Relaxed surfaces of Ge2FeCo5 (P4/mmm)

Miller indices refer to the conventional cell with roughly a = 4.0 Å, c = 5.7 Å. A slab's termination, or an adsorbate's site, needn't be the most stable one. Unless it was free, the lattice is the bulk crystal's, which may come from another functional.

A (100) slab (10 Co, 2 Fe and 4 Ge atoms, net moment 19.2 μB), relaxed in RPBE with the first 8 atoms held:
16
Lattice="4.0686 0 0 0 5.7671 0 0 0 20.2429" pbc="T T F"
Ge 0 0 5.677
Co 2.034 1.453 5.914
Co 0 2.884 5.867
Co 2.034 4.314 5.914
Fe 2.034 0 7.854
Co 0 1.435 7.854
Ge 2.034 2.884 7.854
Co 0 4.332 7.854
Ge 0 0 9.892
Co 2.034 1.461 9.905
Co 0 2.884 9.868
Co 2.034 4.307 9.905
Co 0 1.485 11.809
Co 0 4.282 11.809
Fe 2.034 0 11.916
Ge 2.034 2.884 12.096

A (100) slab with H added as an adsorbate (20 Co, 4 Fe, 8 Ge and 1 H atoms, net moment 38.4 μB), relaxed in RPBE with the first 16 atoms held:
33
Lattice="4.0686 5.7671 0 -4.0686 5.7671 0 0 0 20.2429" pbc="T T F"
Ge 0 0 5.677
Ge 0 5.767 5.677
Co 0 2.884 5.867
Co -2.034 4.314 5.914
Co 2.034 4.314 5.914
Co -2.034 7.22 5.914
Co 2.034 7.22 5.914
Co 0 8.651 5.867
Co 0 1.435 7.854
Ge -2.034 2.884 7.854
Ge 2.034 2.884 7.854
Co 0 4.332 7.854
Fe -2.034 5.767 7.854
Fe 2.034 5.767 7.854
Co 0 7.202 7.854
Co 0 10.099 7.854
Ge 0 0 9.865
Co 0 2.886 9.87
Co -2.042 4.312 9.911
Co 2.042 4.312 9.911
Ge 0 5.767 9.899
Co -2.042 7.222 9.911
Co 2.042 7.222 9.911
Co 0 8.648 9.87
Co 0 1.438 11.826
Co 0 4.275 11.809
Co 0 7.259 11.809
Co 0 10.096 11.826
Fe -2.022 5.767 11.961
Fe 2.022 5.767 11.961
Ge -2.034 2.884 12.079
Ge 2.034 2.884 12.079
H 0 0 12.8

A (100) slab with H added as an adsorbate (20 Co, 4 Fe, 8 Ge and 1 H atoms, net moment 38.3 μB), relaxed in RPBE with the first 16 atoms held:
33
Lattice="4.0686 5.7671 0 -4.0686 5.7671 0 0 0 20.2429" pbc="T T F"
Ge 0 0 5.677
Ge 0 5.767 5.677
Co 0 2.884 5.867
Co -2.034 4.314 5.914
Co 2.034 4.314 5.914
Co -2.034 7.22 5.914
Co 2.034 7.22 5.914
Co 0 8.651 5.867
Co 0 1.435 7.854
Ge -2.034 2.884 7.854
Ge 2.034 2.884 7.854
Co 0 4.332 7.854
Fe -2.034 5.767 7.854
Fe 2.034 5.767 7.854
Co 0 7.202 7.854
Co 0 10.099 7.854
Co 0.003 2.877 9.878
Co -2.037 4.309 9.905
Co 2.042 4.31 9.906
Ge -4.065 5.767 9.866
Ge 0.007 5.767 9.897
Co -2.037 7.226 9.905
Co 2.042 7.225 9.906
Co 0.003 8.657 9.878
Co 0.004 1.419 11.833
Co 0.008 4.265 11.804
Co 0.008 7.27 11.804
Co 0.004 10.116 11.833
Fe -1.991 5.767 11.937
Fe 2.021 5.767 11.962
Ge -2.031 2.89 12.071
Ge -2.031 8.644 12.071
H 3.752 5.767 12.812

A (100) slab with H added as an adsorbate (20 Co, 4 Fe, 8 Ge and 1 H atoms, net moment 38.3 μB), relaxed in RPBE with the first 16 atoms held:
33
Lattice="4.0686 5.7671 0 -4.0686 5.7671 0 0 0 20.2429" pbc="T T F"
Ge -2.034 2.884 5.665
Ge 2.034 2.884 5.665
Fe -2.034 5.767 5.828
Fe 2.034 5.767 5.828
Co 0 1.48 5.931
Co 0 4.287 5.931
Co 0 7.247 5.931
Co 0 10.054 5.931
Ge 0 0 7.854
Co 0 2.884 7.854
Co -2.034 4.332 7.854
Co 2.034 4.332 7.854
Ge 0 5.767 7.854
Co -2.034 7.202 7.854
Co 2.034 7.202 7.854
Co 0 8.651 7.854
Ge 2.034 2.884 9.848
Co -0.001 1.429 9.9
Ge -2.03 2.884 9.868
Co -0.001 4.338 9.9
Fe -2.036 5.773 9.917
Fe 2.033 5.761 9.917
Co -0.002 7.193 9.896
Co -0.002 10.108 9.896
Co -2.034 4.308 11.832
Co 2.043 4.284 11.842
Co 2.035 7.227 11.832
Co -2.026 7.25 11.842
Co -0.019 2.884 11.944
Co 0.038 8.651 11.887
Ge -0.001 0.003 12.052
Ge -0.001 5.764 12.052
H 1.527 2.884 12.793

A (100) slab with OH added as an adsorbate (20 Co, 4 Fe, 8 Ge, 1 H and 1 O atoms, net moment 38.8 μB), relaxed in RPBE with the first 16 atoms held:
34
Lattice="4.0686 5.7671 0 -4.0686 5.7671 0 0 0 20.2429" pbc="T T F"
Ge 0 0 5.677
Ge 0 5.767 5.677
Co 0 2.884 5.867
Co -2.034 4.314 5.914
Co 2.034 4.314 5.914
Co -2.034 7.22 5.914
Co 2.034 7.22 5.914
Co 0 8.651 5.867
Co 0 1.435 7.854
Ge -2.034 2.884 7.854
Ge 2.034 2.884 7.854
Co 0 4.332 7.854
Fe -2.034 5.767 7.854
Fe 2.034 5.767 7.854
Co 0 7.202 7.854
Co 0 10.099 7.854
Ge 0 0 9.877
Co -0.019 2.89 9.881
Co -2.037 4.316 9.926
Co 2.009 4.314 9.9
Ge -0.017 5.768 9.868
Co -2.037 7.219 9.925
Co 2.01 7.221 9.9
Co -0.02 8.647 9.88
Co -0.006 1.499 11.794
Co 0.012 4.34 11.839
Co 0.014 7.195 11.839
Co -0.006 10.036 11.795
Fe 2.105 5.768 11.903
Ge 2.017 2.92 12.044
Fe -2.146 5.769 12.001
Ge 2.017 8.616 12.044
O -0.558 5.768 13.259
H -0.511 5.763 14.227

A (100) slab with OH added as an adsorbate (20 Co, 4 Fe, 8 Ge, 1 H and 1 O atoms, net moment 38.9 μB), relaxed in RPBE with the first 16 atoms held:
34
Lattice="4.0686 5.7671 0 -4.0686 5.7671 0 0 0 20.2429" pbc="T T F"
Ge 0 0 5.677
Ge 0 5.767 5.677
Co 0 2.884 5.867
Co -2.034 4.314 5.914
Co 2.034 4.314 5.914
Co -2.034 7.22 5.914
Co 2.034 7.22 5.914
Co 0 8.651 5.867
Co 0 1.435 7.854
Ge -2.034 2.884 7.854
Ge 2.034 2.884 7.854
Co 0 4.332 7.854
Fe -2.034 5.767 7.854
Fe 2.034 5.767 7.854
Co 0 7.202 7.854
Co 0 10.099 7.854
Ge 0 0 9.876
Co 0 2.91 9.857
Co -2.045 4.32 9.924
Co 2.045 4.32 9.924
Ge 0 5.767 9.872
Co -2.045 7.214 9.924
Co 2.045 7.214 9.924
Co 0 8.625 9.856
Co 0 1.57 11.791
Co 0 4.342 11.807
Co 0 7.193 11.807
Co 0 9.963 11.79
Fe -2.039 5.767 11.997
Fe 2.039 5.767 11.997
Ge -2.034 2.884 12.058
Ge 2.034 2.884 12.058
O 0 11.531 13.163
H 0 -0.001 14.134

A (100) slab (20 Co, 4 Fe and 8 Ge atoms, net moment 38.6 μB), relaxed in RPBE with the first 16 atoms held:
32
Lattice="4.0686 5.7671 0 -4.0686 5.7671 0 0 0 20.2429" pbc="T T F"
Ge 0 0 5.677
Ge 0 5.767 5.677
Co 0 2.884 5.867
Co -2.034 4.314 5.914
Co 2.034 4.314 5.914
Co -2.034 7.22 5.914
Co 2.034 7.22 5.914
Co 0 8.651 5.867
Co 0 1.435 7.854
Ge -2.034 2.884 7.854
Ge 2.034 2.884 7.854
Co 0 4.332 7.854
Fe -2.034 5.767 7.854
Fe 2.034 5.767 7.854
Co 0 7.202 7.854
Co 0 10.099 7.854
Co -0.002 2.886 9.87
Co -2.036 4.306 9.905
Co 2.032 4.303 9.905
Ge -0.002 5.768 9.892
Ge 4.066 5.767 9.892
Co -2.037 7.229 9.904
Co 2.032 7.233 9.905
Co -0.003 8.652 9.869
Co -0.007 1.487 11.81
Co -0.003 4.287 11.812
Co -0.001 7.249 11.812
Co -0.006 10.049 11.811
Fe -2.037 5.769 11.911
Fe 2.031 5.768 11.912
Ge -2.038 2.889 12.095
Ge 2.029 2.879 12.095
